Relaxed point defects in AsV3Ag4Hg4O16 (P2)

Each is one defect in a periodic cell, named by the atoms that it adds and removes. Nearby atoms may have rearranged, and its site needn't be the most stable one. Unless it was free, the lattice is the bulk crystal's, which may come from another functional.

One O vacancy (Ag12As3Hg12O47V9, charge +2), loosely relaxed in r2SCAN:
83
Lattice="0 10.1509 0 -9.7652 0 5.8866 0.7936 0 11.773" pbc="T T T"
Ag -0.102 0.437 0.201
O -0.904 2.826 1.107
O -2.559 5.463 1.887
O -0.506 7.491 1.855
Ag -1.631 9.847 2.75
V -1.546 6.427 2.821
Ag -4.816 4.696 3.044
Hg -1.523 3.094 3.093
V -4.814 1.25 3.203
O -0.585 5.378 3.773
O -2.486 7.558 3.793
O -3.713 0.247 4.019
O 0.124 10.002 4.151
O -5.798 2.246 4.295
O -5.478 7.756 4.804
O -7.567 9.734 4.936
O -3.883 4.916 5.033
O -2.053 2.74 5.09
Ag -6.339 5.268 5.702
Ag 0.257 5.481 5.755
Hg -3.089 7.325 5.754
V -6.489 8.768 5.82
Ag -3.016 0.401 6.038
As -9.631 3.85 6.046
As -2.983 3.878 6.023
Hg -6.719 1.778 6.137
O -0.697 8.262 6.512
O -7.423 7.625 6.764
O -5.515 9.81 6.775
O -3.995 2.767 6.9
O -8.437 4.627 6.949
O -1.949 4.792 6.983
O -8.165 1.062 7.62
O -5.459 5.36 7.767
O -3.468 7.435 7.774
O -1.956 0.44 7.897
O 0.11 2.463 8.09
Hg -1.145 8.148 8.581
V -4.458 6.311 8.725
Ag -4.61 9.843 8.73
Hg -7.828 7.484 8.758
Hg -4.345 2.945 8.941
V -0.978 1.34 8.952
Ag -7.741 4.53 8.98
Ag -1.023 4.745 9.035
V -8.315 0.942 9.327
O -3.513 5.26 9.684
O -5.46 7.402 9.703
O -0.038 0.242 9.813
O -6.888 0.399 9.941
O -2.011 2.357 9.972
O -8.74 2.511 9.964
O -1.73 7.89 10.566
O -3.755 9.924 10.708
O -8.329 7.589 10.779
O -4.962 2.689 10.92
O -6.852 4.821 10.939
O 0.034 4.957 11.028
V -9.185 8.942 11.473
Ag -2.562 5.434 11.634
Hg 0.681 7.383 11.603
V -2.67 8.964 11.59
Hg -5.91 7.196 11.709
Ag -5.811 0.405 11.946
As -5.836 3.846 11.872
Hg -2.539 2.28 11.969
Hg -9.244 2.582 11.986
O -8.218 9.837 12.497
O -1.655 10.014 12.497
O -3.555 7.867 12.633
O -6.735 2.733 12.846
O -4.811 4.844 12.761
O -8.641 5.436 13.599
O -6.52 7.368 13.674
O -5.003 0.237 14.033
O -3.112 2.385 13.957
V -7.619 6.344 14.591
Hg -4.15 7.934 14.598
Ag -7.537 9.8 14.628
Hg -7.263 2.987 14.896
O -8.602 7.513 15.492
O -6.726 5.269 15.577
O -8.102 2.628 16.833

One O vacancy (Ag12As3Hg12O47V9, charge +1, atomic moments summing to 0.8 μB), loosely relaxed in r2SCAN:
83
Lattice="0 10.1509 0 -9.7652 0 5.8866 0.7936 0 11.773" pbc="T T T"
Ag -0.024 0.407 0.07
O -0.921 2.81 0.994
O -2.499 5.475 1.869
O -0.457 7.516 1.896
V -1.499 6.434 2.833
Ag -1.884 9.809 2.893
Hg -1.465 3.097 2.989
Ag -4.786 4.71 2.962
V -4.822 1.331 3.084
O -0.558 5.393 3.796
O -2.458 7.559 3.81
O -3.773 0.371 4.044
O -5.827 2.32 4.071
O -0.104 9.929 4.455
O -5.384 8.038 4.904
O -7.584 9.821 4.904
O -1.927 2.833 5.014
O -3.848 4.95 4.975
Ag -6.376 5.275 5.783
Hg -3.07 7.337 5.779
As -2.875 3.955 5.935
V -6.483 9.013 5.874
Ag -3.037 0.432 6.041
As -9.652 3.875 5.984
Hg -6.406 2.361 6.418
O -0.67 8.036 6.666
O -5.632 0.039 6.82
O -7.322 7.79 6.821
O -3.779 2.797 6.858
O -1.871 4.933 6.871
O -8.69 4.854 6.966
O -5.463 5.37 7.749
O -1.891 0.331 7.826
O -8.721 0.484 7.821
O -3.521 7.482 7.795
O 0.128 2.401 8.069
V -4.468 6.32 8.73
Hg -1.155 8.006 8.695
Ag -4.676 9.937 8.734
Hg -7.801 7.656 8.802
V -0.999 1.293 8.897
Hg -4.409 2.948 8.871
Ag -7.727 4.414 8.85
Ag -1.009 4.734 8.904
V -8.543 0.725 9.447
O -3.49 5.262 9.642
O -5.469 7.353 9.748
O -2.095 2.317 9.843
O -7.061 0.125 9.94
O -0.097 0.241 9.851
O -8.8 2.409 9.903
O -1.691 7.803 10.675
O -3.73 9.842 10.655
O -8.337 7.57 10.818
O -5.029 2.623 10.861
O -6.896 4.751 10.851
O 0.008 4.883 10.861
Ag -9.349 5.42 11.629
Ag -2.532 5.419 11.615
V -9.228 8.84 11.628
V -2.673 8.932 11.619
Hg 0.773 7.355 11.666
As -5.886 3.794 11.81
Hg -5.887 7.155 11.759
Ag -5.872 0.342 11.858
Hg -2.536 2.261 11.86
Hg -9.239 2.519 11.95
O -1.69 10.004 12.5
O -8.263 9.77 12.625
O -4.856 4.814 12.673
O -3.583 7.869 12.687
O -6.788 2.713 12.812
O -8.498 5.385 13.627
O -6.452 7.367 13.735
O -4.965 0.267 13.904
O -3.041 2.432 13.852
V -7.523 6.307 14.649
Ag -7.476 9.809 14.64
Hg -4.141 8.051 14.665
Hg -7.216 2.912 14.906
O -6.597 5.254 15.63
O -8.529 7.446 15.551
O -7.908 2.691 16.924

One Ag vacancy (Ag11As3Hg12O48V9, charge -1), loosely relaxed in r2SCAN:
83
Lattice="0 10.1509 0 -9.7652 0 5.8866 0.7936 0 11.773" pbc="T T T"
Ag -0.17 0.275 0.106
O -0.9 2.743 0.944
O -2.484 5.341 1.995
O -0.509 7.416 1.956
Hg -1.497 3.032 2.939
Ag -4.871 4.674 2.944
V -1.495 6.358 2.94
V -4.892 1.246 2.959
Hg -4.843 7.959 2.961
O -5.952 2.343 3.882
O -0.504 5.344 3.886
O -2.483 7.414 3.923
O -4.025 0.237 3.975
O -2.092 2.746 4.938
O -5.426 7.803 4.914
O -4.018 4.841 4.985
O -7.386 9.93 4.965
O -0.552 10.028 5.176
Ag -2.817 0.274 5.773
Hg 0.366 2.206 5.846
Hg -6.378 2.237 5.883
As -2.998 3.856 5.898
Ag -6.378 5.395 5.885
Ag 0.393 5.401 5.886
Hg -2.986 7.285 5.896
V -6.378 8.925 5.885
O -3.878 2.709 6.839
O -8.739 4.84 6.784
O -1.991 4.851 6.817
O -5.369 9.927 6.805
O -0.522 7.747 6.872
O -7.332 7.802 6.854
O -8.731 0.236 7.794
O -2.058 0.211 7.864
O -6.801 2.34 7.885
O -0.064 2.288 7.859
O -5.486 5.292 7.882
O -3.537 7.411 7.865
Ag -4.484 9.856 8.739
V -7.864 1.246 8.809
V -1.097 1.207 8.826
Hg -4.466 2.946 8.842
Ag -1.098 4.639 8.827
Ag -7.883 4.673 8.823
V -4.504 6.3 8.831
Hg -1.099 7.845 8.826
Hg -7.914 7.958 8.807
O -8.939 2.328 9.729
O -0.138 0.21 9.788
O -6.928 0.258 9.809
O -2.131 2.289 9.792
O -3.508 5.295 9.774
O -5.492 7.39 9.787
O -3.709 9.816 10.722
O -5.064 2.717 10.844
O -6.983 4.839 10.842
O -0.206 4.851 10.837
O -1.678 7.745 10.779
O -8.409 7.864 10.776
V -2.639 8.929 11.696
Ag -5.982 0.319 11.772
Hg -2.562 2.203 11.805
As -5.981 3.851 11.77
Ag -2.59 5.402 11.768
Hg -5.98 7.281 11.771
Hg 0.788 7.286 11.757
V -9.325 8.931 11.844
O -1.643 10.022 12.475
O -6.896 2.717 12.698
O -4.979 4.839 12.7
O -3.553 7.863 12.765
O -8.251 9.814 12.819
O -5.034 0.258 13.734
O -3.022 2.324 13.809
O -8.452 5.294 13.765
O -6.469 7.389 13.755
Hg -7.497 2.945 14.7
V -7.457 6.299 14.71
Ag -7.479 9.858 14.804
O -6.478 5.292 15.661
O -8.428 7.409 15.675
O -8.087 2.709 16.702
As -8.966 3.856 17.645

One Hg vacancy (Ag12As3Hg11O48V9, charge -2), loosely relaxed in r2SCAN:
83
Lattice="0 10.1509 0 -9.7652 0 5.8866 0.7936 0 11.773" pbc="T T T"
O -0.923 2.773 0.942
O -2.496 5.348 2.009
O -0.525 7.453 1.977
Hg -1.494 2.997 2.942
V -1.493 6.348 2.943
Ag -1.495 9.902 2.942
Ag -4.916 4.603 2.987
Hg -4.868 7.977 2.952
O -5.826 2.343 3.739
O -3.895 0.254 3.912
O -0.487 5.348 3.874
O -2.464 7.446 3.913
O -2.07 2.776 4.94
O -5.379 7.815 4.935
O -7.355 9.871 4.883
O -0.613 9.885 4.943
O -3.988 4.892 4.997
Ag -9.644 0.372 5.838
Ag -3.11 0.373 5.931
Hg 0.386 2.233 5.947
As -3.001 3.864 5.902
Ag -6.378 5.372 5.885
Hg -9.744 7.285 5.885
Hg -3.009 7.282 5.892
V -6.378 8.934 5.887
V 0.374 8.906 5.9
O -3.833 2.687 6.826
O -8.775 4.894 6.77
O -1.983 4.86 6.82
O -7.374 7.816 6.842
O -0.593 7.773 6.848
O -5.4 9.873 6.888
O -2.01 0.205 7.819
O -8.859 0.257 7.857
O -0.014 2.299 7.947
O -5.445 5.296 7.888
O -3.496 7.42 7.89
O -6.93 2.346 8.033
Hg -4.698 2.905 8.721
V -1.097 1.208 8.829
Ag -7.833 4.601 8.774
Ag -1.097 4.648 8.825
V -4.481 6.317 8.845
Hg -1.097 7.876 8.832
Hg -7.884 7.977 8.826
V -7.901 1.253 8.877
Ag -4.533 9.866 8.856
O -2.18 2.297 9.712
O -0.186 0.2 9.835
O -9.002 2.309 9.84
O -3.498 5.341 9.811
O -5.481 7.425 9.786
O -6.957 0.202 9.855
O -5.078 2.752 10.811
O -6.99 4.854 10.842
O -0.223 4.857 10.834
O -8.397 7.821 10.814
O -1.603 7.771 10.816
O -3.536 9.898 10.777
Hg -2.582 2.232 11.712
Ag -9.363 5.381 11.749
Ag -5.98 0.315 11.771
As -5.983 3.865 11.769
Ag -2.596 5.38 11.794
Hg -5.979 7.289 11.775
V -2.571 8.906 11.761
O -6.883 2.753 12.731
O -4.976 4.857 12.695
O -3.564 7.821 12.737
O -1.583 9.888 12.713
O -8.426 9.902 12.766
O -5.005 0.205 13.687
O -2.962 2.313 13.706
O -8.461 5.345 13.731
O -6.481 7.43 13.763
V -4.06 1.252 14.667
V -7.478 6.317 14.701
Ag -7.425 9.867 14.686
Hg -7.264 2.905 14.823
O -6.514 5.293 15.653
O -8.465 7.415 15.66
O -8.135 2.687 16.715
As -8.967 3.864 17.638

One V vacancy (Ag12As3Hg12O48V8, charge -5), loosely relaxed in r2SCAN:
83
Lattice="0 10.1509 0 -9.7652 0 5.8866 0.7936 0 11.773" pbc="T T T"
Ag -0.16 0.563 0.147
O -0.929 2.907 0.978
O -0.749 7.549 1.795
O -2.668 5.464 2.224
Hg -1.496 3.187 2.943
V -1.494 6.507 2.942
Ag -1.498 9.862 2.943
Ag -5.005 4.635 3.083
O -3.726 0.309 3.744
O -0.317 5.469 3.661
O -5.821 2.174 3.81
O -2.243 7.545 4.09
O -5.423 7.63 4.751
O -2.057 2.905 4.909
O -8.145 9.727 4.919
O -0.531 10.042 4.935
O -4.054 4.93 5.09
Ag -2.822 0.556 5.746
Ag 0.345 5.453 5.708
Hg -9.233 7.709 5.848
As -2.992 3.95 5.94
Ag -6.38 5.78 5.887
Hg -3.526 7.694 5.922
V 0.361 8.984 5.901
Hg -6.373 9.764 5.88
O -8.701 4.936 6.684
O -3.728 2.693 6.826
O -1.895 4.881 6.812
O -0.698 7.94 6.818
O -4.606 9.717 6.844
O -7.333 7.639 7.015
O -1.877 0.306 7.759
O -9.032 0.31 8.033
O -6.935 2.175 7.955
O 0.076 2.386 8.007
O -5.344 5.169 8.016
O -3.324 7.2 8.031
Hg -4.771 2.786 8.672
Ag -7.753 4.641 8.694
V -1.1 1.329 8.833
Ag -1.096 4.722 8.83
Hg -1.099 7.974 8.828
Hg -7.907 7.775 8.913
Ag -4.393 9.863 8.876
V -7.964 1.257 8.958
V -4.386 6.217 8.969
O -2.279 2.391 9.649
O -5.383 7.407 9.827
O -7.053 0.194 9.926
O -0.32 0.325 9.92
O -8.916 2.475 9.887
O -3.442 5.278 10.011
O -5.087 2.722 10.816
O -6.954 4.834 10.817
O -1.49 7.948 10.839
O -3.59 9.955 10.806
O -0.304 4.886 10.851
O -8.449 7.811 10.884
Hg -2.631 2.379 11.661
Ag -5.979 0.303 11.772
As -5.98 3.841 11.773
Hg -5.982 7.288 11.768
V -2.559 8.983 11.755
Hg -9.331 2.379 11.882
Ag -2.542 5.451 11.952
O -6.877 2.722 12.727
O -5.003 4.827 12.732
O -3.512 7.803 12.652
O -8.374 9.959 12.733
O -1.673 10.04 12.726
O -8.523 5.274 13.537
O -4.906 0.188 13.617
O -3.04 2.469 13.657
O -6.581 7.403 13.71
V -3.996 1.253 14.585
V -7.577 6.218 14.574
Hg -4.056 7.766 14.622
Ag -7.569 9.866 14.66
Hg -7.192 2.788 14.872
O -6.618 5.173 15.529
O -8.635 7.206 15.511
O -8.231 2.701 16.719
As -8.968 3.955 17.607

One V vacancy (Ag12As3Hg12O48V8, charge -4, atomic moments summing to 0.9 μB), loosely relaxed in r2SCAN:
83
Lattice="0 10.1509 0 -9.7652 0 5.8866 0.7936 0 11.773" pbc="T T T"
Ag -0.102 0.539 0.096
O -0.917 2.869 0.964
O -0.748 7.53 1.794
O -2.661 5.434 2.221
Hg -1.492 3.159 2.943
V -1.491 6.48 2.939
Ag -1.496 9.863 2.943
Ag -4.991 4.647 3.083
O -0.32 5.437 3.659
O -3.759 0.29 3.817
O -5.859 2.169 3.834
O -2.238 7.526 4.085
O -5.402 7.648 4.78
O -2.068 2.866 4.922
O -8.147 9.756 4.914
O -0.613 10.074 4.961
O -4.05 4.91 5.099
Ag 0.361 5.454 5.702
Ag -2.887 0.529 5.795
Hg -9.258 7.577 5.844
As -2.98 3.935 5.949
Ag -6.379 5.774 5.886
Hg -3.493 7.557 5.921
V 0.311 8.993 5.887
Hg -6.376 9.757 5.879
O -8.703 4.916 6.672
O -1.89 4.892 6.804
O -0.726 7.938 6.813
O -3.714 2.699 6.869
O -4.612 9.758 6.856
O -7.349 7.655 6.99
O -1.934 0.298 7.79
O -6.894 2.164 7.93
O -9 0.295 7.966
O 0.03 2.383 7.96
O -5.365 5.203 8.016
O -3.347 7.234 8.04
Hg -4.743 2.846 8.706
Ag -7.765 4.647 8.693
V -1.102 1.328 8.83
Ag -1.096 4.734 8.829
Hg -1.1 7.96 8.828
V -7.942 1.258 8.91
Hg -7.926 7.801 8.893
Ag -4.392 9.835 8.897
V -4.412 6.244 8.977
O -2.235 2.385 9.697
O -8.909 2.464 9.839
O -5.407 7.447 9.825
O -7.049 0.205 9.909
O -0.27 0.305 9.875
O -3.47 5.3 10.013
O -5.084 2.722 10.823
O -6.945 4.841 10.809
O -1.469 7.939 10.844
O -3.556 9.943 10.823
O -0.308 4.894 10.856
O -8.498 7.838 10.854
Hg -2.629 2.362 11.708
As 0.787 3.94 11.71
Ag -5.981 0.322 11.776
Hg -9.332 2.367 11.838
As -5.978 3.852 11.773
Hg -5.982 7.335 11.769
V -2.512 8.987 11.771
Ag -2.556 5.449 11.953
O -6.879 2.724 12.72
O -5.003 4.83 12.74
O -3.467 7.827 12.687
O -8.412 9.948 12.723
O -1.592 10.065 12.703
O -8.495 5.297 13.53
O -4.908 0.199 13.639
O -3.041 2.451 13.709
O -6.556 7.445 13.712
V -4.016 1.254 14.638
V -7.552 6.246 14.564
Hg -4.037 7.791 14.649
Ag -7.574 9.838 14.646
Hg -7.221 2.851 14.835
O -6.598 5.208 15.527
O -8.617 7.237 15.499
O -8.244 2.705 16.674

One As vacancy (Ag12As2Hg12O48V9, charge -5), loosely relaxed in r2SCAN:
83
Lattice="0 10.1509 0 -9.7652 0 5.8866 0.7936 0 11.773" pbc="T T T"
O -0.919 2.589 1.188
O -0.558 7.187 2.017
O -2.694 5.395 2.184
Hg -4.88 8.075 2.946
Ag -1.406 9.821 2.862
Hg -1.555 2.801 3.067
V -1.575 6.331 3.064
O -3.748 0.341 3.715
O -0.668 5.251 4.036
O -2.438 7.611 3.99
O -5.682 2.412 4.063
O -5.394 7.939 4.898
O -3.881 5.007 4.958
O -0.6 9.924 4.951
O -7.445 10.002 5.038
O -2.121 2.747 5.061
Ag -6.191 5.59 5.721
Ag -3.111 0.387 5.765
Hg 0.394 2.232 5.882
Hg -6.999 2.57 5.915
As -3.013 3.946 5.924
Hg -9.757 4.721 5.881
Ag 0.396 5.377 5.887
V -6.416 8.979 5.913
Hg -2.932 7.467 5.971
O -4.005 2.864 6.812
O -7.972 4.636 6.814
O -1.98 4.911 6.845
O -7.301 7.808 6.814
O -0.513 7.814 6.897
O -5.375 9.906 6.877
O -2.12 0.174 7.656
O -0.227 2.324 7.814
O -5.296 5.446 7.767
O -8.763 0.133 8.008
O -6.66 2.096 8.015
O -3.353 7.526 7.977
V -1.213 1.14 8.7
Hg -8.128 7.761 8.702
Hg -4.493 3.063 8.827
Ag -7.754 4.703 8.85
Ag -1.212 4.708 8.802
V -4.483 6.46 8.831
Ag -4.486 9.893 8.836
V -7.771 1.141 8.951
Hg -0.84 7.755 8.963
O -0.225 0.129 9.644
O -2.321 2.103 9.634
O -5.61 7.53 9.684
O -8.75 2.332 9.836
O -3.672 5.443 9.894
O -6.869 0.172 9.998
O -4.979 2.86 10.842
O -0.983 4.649 10.836
O -6.996 4.914 10.811
O -8.456 7.81 10.767
O -1.673 7.8 10.849
O -3.585 9.91 10.79
Hg -1.953 2.568 11.726
As -5.965 3.946 11.733
Hg -6.029 7.467 11.69
Ag 0.785 0.697 11.768
V -9.365 8.924 11.775
V -2.547 8.979 11.751
Ag -5.867 0.389 11.884
Ag -2.772 5.582 11.937
O -6.859 2.75 12.596
O -1.506 9.994 12.622
O -5.092 5.006 12.695
O -8.364 9.918 12.717
O -3.57 7.943 12.769
O -3.284 2.406 13.58
O -8.304 5.254 13.624
O -6.523 7.607 13.67
O -5.226 0.345 13.931
Hg -7.427 2.796 14.589
V -7.393 6.332 14.595
V -4.088 1.38 14.708
Ag -4.089 4.669 14.713
Ag -7.565 9.816 14.809
O -6.279 5.392 15.478
O -8.406 7.196 15.64
O -8.057 2.573 16.47

One As vacancy (Ag12As2Hg12O48V9, charge -4, atomic moments summing to 1 μB), loosely relaxed in r2SCAN:
83
Lattice="0 10.1509 0 -9.7652 0 5.8866 0.7936 0 11.773" pbc="T T T"
O -0.919 2.609 1.189
O -0.542 7.168 1.988
O -2.708 5.398 2.123
Hg -4.877 8.047 2.95
Ag -1.416 9.829 2.869
V -1.573 6.33 3.022
Hg -1.574 2.822 3.068
O -3.75 0.318 3.716
O -0.677 5.263 4.02
O -2.426 7.601 3.962
O -5.681 2.397 4.061
O -5.396 7.902 4.907
O -3.944 5.041 4.982
O -0.597 9.929 4.955
O -7.442 9.978 5.04
O -2.165 2.779 5.052
Ag -3.111 0.395 5.763
Ag -6.23 5.531 5.762
Hg 0.392 2.257 5.881
Hg -7.003 2.432 5.901
As -3.049 3.971 5.926
Ag 0.396 5.387 5.892
V -6.414 8.952 5.917
Hg -2.923 7.475 5.951
O -4.043 2.884 6.81
O -7.953 4.643 6.792
O -7.307 7.788 6.825
O -2.01 4.927 6.852
O -0.514 7.814 6.902
O -5.384 9.892 6.878
O -2.114 0.203 7.651
O -5.315 5.495 7.744
O -0.207 2.347 7.816
O -8.778 0.14 8.016
O -6.683 2.115 8.008
O -3.371 7.542 7.963
V -1.195 1.155 8.696
Hg -8.114 7.8 8.715
Hg -4.492 3.056 8.826
Ag -7.765 4.677 8.846
Ag -1.204 4.685 8.803
V -4.485 6.486 8.829
Ag -4.487 9.911 8.837
V -7.79 1.156 8.953
Hg -0.854 7.791 8.955
O -0.212 0.134 9.633
O -2.3 2.121 9.639
O -5.596 7.543 9.699
O -8.771 2.355 9.832
O -3.661 5.49 9.91
O -6.876 0.199 9.999
O -4.95 2.876 10.84
O -6.975 4.926 10.802
O -8.453 7.811 10.767
O -1.67 7.778 10.841
O -3.575 9.898 10.788
O -0.998 4.652 10.853
Hg -1.94 2.443 11.736
As -5.936 3.967 11.727
Hg -6.035 7.473 11.712
V -2.547 8.955 11.75
Ag 0.786 0.692 11.767
V -9.365 8.929 11.777
Ag -5.868 0.397 11.885
Ag -2.736 5.526 11.896
O -6.824 2.779 12.603
O -1.504 9.974 12.618
O -5.036 5.035 12.666
O -8.363 9.921 12.716
O -3.569 7.915 12.765
O -3.281 2.386 13.579
O -8.29 5.269 13.647
O -6.527 7.595 13.704
O -5.225 0.327 13.93
Hg -7.409 2.814 14.589
V -7.389 6.332 14.643
V -4.087 1.357 14.708
Ag -4.087 4.633 14.707
Ag -7.556 9.826 14.803
O -6.259 5.394 15.544
O -8.415 7.184 15.673
O -8.051 2.588 16.471
Hg -8.961 4.737 17.648

One interstitial O atom (Ag12As3Hg12O49V9, charge -2), loosely relaxed in r2SCAN:
85
Lattice="0 10.1509 0 -9.7652 0 5.8866 0.7936 0 11.773" pbc="T T T"
Ag -0.08 0.363 0.107
O -1.026 2.88 0.8
O -0.553 7.484 1.925
O -2.558 5.418 1.96
V -4.855 1.277 2.927
Hg -1.213 2.969 2.941
V -1.533 6.388 2.891
Ag -4.838 4.69 2.975
Hg -4.94 7.96 3.044
Ag -1.662 10.028 3.016
O -3.795 0.214 3.71
O -0.57 5.346 3.82
O -2.472 7.49 3.896
O -5.823 2.271 4.022
O -2.212 2.682 4.862
O -4.042 4.86 5.034
O -5.512 7.751 4.997
O -7.284 9.901 5.064
O -0.628 9.896 5.179
Ag -2.799 0.324 5.837
As -2.997 3.823 5.866
Ag -6.392 5.436 5.909
Hg -3.041 7.268 5.857
Hg -9.707 7.369 5.859
Hg -6.381 2.199 5.997
V -6.311 8.984 6.097
O -4.893 9.884 6.522
O -1.933 4.8 6.737
O -8.794 4.903 6.768
O -7.234 7.548 6.831
O -3.861 2.702 6.865
O -0.566 7.654 6.86
O 0.013 2.217 7.783
O -3.555 7.352 7.84
O -6.957 9.826 7.82
O -1.949 0.122 7.999
O -6.95 2.319 7.96
O -5.479 5.211 7.958
O -9.439 0.437 8.09
V -7.87 0.876 8.704
Ag -1.076 4.626 8.741
Ag -4.451 9.857 8.68
V -0.971 1.201 8.844
Hg -4.513 2.913 8.839
Ag -7.834 4.505 8.813
V -4.489 6.26 8.849
Hg -7.864 7.66 8.796
Hg -1.134 7.841 8.819
O -8.9 2.53 9.685
O 0.044 0.282 9.843
O -2.019 2.306 9.762
O -3.444 5.286 9.769
O -5.449 7.375 9.808
O -7.516 0.361 10.276
O -0.139 4.952 10.701
O -3.83 9.819 10.741
O -8.448 7.715 10.77
O -1.718 7.841 10.783
O -5.028 2.741 10.855
O -6.924 4.876 10.892
Hg -9.295 2.247 11.656
As 0.788 3.937 11.682
Ag -9.328 5.366 11.684
Ag -2.544 5.436 11.728
V -2.735 8.954 11.713
Ag -6.064 0.321 11.836
Hg -2.559 2.28 11.759
As -5.918 3.883 11.805
Hg -5.98 7.293 11.783
V -9.342 8.821 11.833
O -1.763 10.068 12.522
O -4.897 4.875 12.707
O -6.785 2.736 12.759
O -3.593 7.904 12.83
O -8.339 9.658 12.9
O -3.152 2.437 13.73
O -8.443 5.32 13.725
O -5.089 0.305 13.773
O -6.457 7.389 13.768
Hg -7.421 2.966 14.722
V -7.473 6.304 14.705
Ag -7.413 9.801 14.865
O -6.508 5.276 15.647
O -8.441 7.45 15.643
O -8.06 2.762 16.689

One interstitial Ag atom (Ag13As3Hg12O48V9, charge +1), relaxed in r2SCAN:
85
Lattice="0 10.1509 0 -9.7652 0 5.8866 0.7936 0 11.773" pbc="T T T"
Hg -0.009 7.22 0.007
O -0.939 2.718 0.883
Ag -0.784 10.033 1.617
O -2.464 5.341 2.021
O -0.486 7.436 1.999
Hg -1.509 3.022 2.876
V -1.47 6.34 2.969
Hg -4.893 7.759 3.003
O -6.028 2.359 3.79
O -0.479 5.327 3.893
O -4.142 0.237 3.961
O -2.437 7.447 3.952
Ag -2.063 9.91 3.99
O -2.068 2.755 4.876
O -3.949 4.905 4.873
O -7.162 9.833 4.888
O -0.188 9.967 4.877
O -5.29 7.715 5.015
Hg -6.365 2.324 5.81
As -2.947 3.924 5.804
Ag -6.348 5.359 5.917
V -6.327 8.794 5.946
Hg -2.899 7.267 5.955
Ag -3.49 0.561 6.124
O -1.935 4.901 6.735
O -3.882 2.844 6.771
O -8.811 4.85 6.801
O -7.379 7.703 6.844
O -0.528 7.924 6.909
O -5.419 9.76 6.991
O -8.532 0.265 7.573
O -2.193 0.269 7.844
O -0.092 2.226 7.771
O -6.682 2.367 7.834
O -5.391 5.332 7.869
O -3.404 7.421 7.943
V -7.756 1.255 8.723
V -1.194 1.253 8.765
Hg -4.456 3.066 8.804
Ag -7.874 4.659 8.78
Ag -1.119 4.696 8.789
Hg -7.823 7.785 8.849
V -4.422 6.316 8.86
Hg -1.082 7.976 8.906
Ag -4.51 9.753 8.946
O -8.845 2.304 9.642
O -6.871 0.225 9.704
O -2.169 2.389 9.729
O -0.358 0.199 9.783
O -3.458 5.301 9.826
O -5.426 7.402 9.806
O -5.087 2.712 10.797
O -6.992 4.832 10.788
O -0.251 4.871 10.823
O -8.32 7.658 10.841
O -1.65 7.871 10.903
O -3.692 9.874 10.917
Hg -9.369 2.19 11.649
Ag -5.986 0.367 11.682
Hg -2.643 2.246 11.727
As -6.018 3.825 11.729
As 0.754 3.875 11.738
Ag -9.317 5.349 11.772
Ag -2.604 5.373 11.826
Hg -5.979 7.163 11.794
V -9.188 8.86 11.806
V -2.735 8.854 11.868
O -6.953 2.685 12.629
O -5.056 4.818 12.695
O -8.124 9.784 12.728
O -3.694 7.663 12.763
O -1.982 9.871 13.003
O -5.093 0.259 13.671
O -3.103 2.332 13.73
O -8.463 5.253 13.795
O -6.505 7.364 13.795
V -4.172 1.26 14.648
Hg -7.573 2.997 14.62
Ag -4.114 4.663 14.677
Ag -7.209 9.673 14.652
V -7.499 6.284 14.755
O -6.511 5.327 15.738
O -8.498 7.41 15.678
O -8.068 2.792 16.661
Ag -8.462 0.421 16.988

One interstitial Hg atom (Ag12As3Hg13O48V9, charge +2), loosely relaxed in r2SCAN:
85
Lattice="0 10.1509 0 -9.7652 0 5.8866 0.7936 0 11.773" pbc="T T T"
As -0.013 3.806 0.02
O -0.926 2.706 0.997
Hg -0.758 10.123 1.482
O -0.527 7.463 1.913
O -2.513 5.383 2.026
V -1.492 6.389 2.934
Hg -1.502 3.118 2.977
Hg -4.848 7.794 2.965
O -6.017 2.331 3.808
O -0.492 5.38 3.86
O -2.428 7.515 3.919
O -4.037 0.31 4.005
Ag -1.996 10 4.039
O -0.07 9.931 4.719
O -3.93 4.94 4.909
O -7.22 9.837 4.866
O -2.041 2.797 4.976
O -5.313 7.743 4.958
Hg -6.406 2.273 5.82
As -2.971 3.95 5.878
Ag -6.354 5.326 5.898
Hg -2.927 7.279 5.915
V -6.37 8.773 5.91
Ag -3.481 0.572 6.182
O -3.94 2.858 6.799
O -8.759 4.793 6.819
O -1.97 4.931 6.819
O -7.382 7.642 6.794
O -0.55 7.983 6.83
O -5.479 9.767 6.936
O -8.55 0.055 7.755
O -6.804 2.33 7.832
O -2.26 0.283 7.943
O -0.096 2.136 7.876
O -5.384 5.314 7.857
O -3.437 7.457 7.903
V -7.775 1.225 8.808
Hg -4.555 3.09 8.824
Ag -7.87 4.629 8.821
Ag -1.112 4.725 8.849
V -4.423 6.329 8.83
Hg -7.838 7.686 8.805
Hg -1.092 7.999 8.823
V -1.294 1.297 8.868
Ag -4.551 9.709 8.879
O -8.829 2.274 9.739
O -2.275 2.506 9.727
O -6.767 0.308 9.754
O -3.447 5.36 9.821
O -5.456 7.396 9.773
O -0.628 0.291 10.063
O -5.097 2.728 10.837
O -7.023 4.815 10.833
O -8.297 7.593 10.812
O -1.639 7.881 10.822
O -0.228 4.81 10.885
O -3.753 9.784 10.861
Ag -5.922 0.433 11.74
Hg 0.78 7.103 11.715
V -9.15 8.838 11.724
Hg -9.366 2.144 11.751
Hg -2.651 2.395 11.759
As -6.036 3.828 11.78
Ag -9.365 5.331 11.758
Ag -2.633 5.405 11.826
Hg -5.948 7.154 11.763
V -2.693 8.882 11.778
O -8.096 9.77 12.648
O -6.944 2.676 12.695
O -5.056 4.824 12.725
O -3.568 7.708 12.745
O -1.931 10.063 12.838
O -4.916 0.256 13.667
O -3.057 2.428 13.786
O -8.457 5.216 13.752
O -6.448 7.304 13.767
Ag -6.973 9.574 14.472
V -4.088 1.308 14.681
Hg -7.569 2.97 14.688
Ag -4.127 4.699 14.726
V -7.487 6.233 14.712
O -8.506 7.359 15.613
O -6.537 5.261 15.721
Ag -8.464 0.145 16.599
O -8.099 2.682 16.715
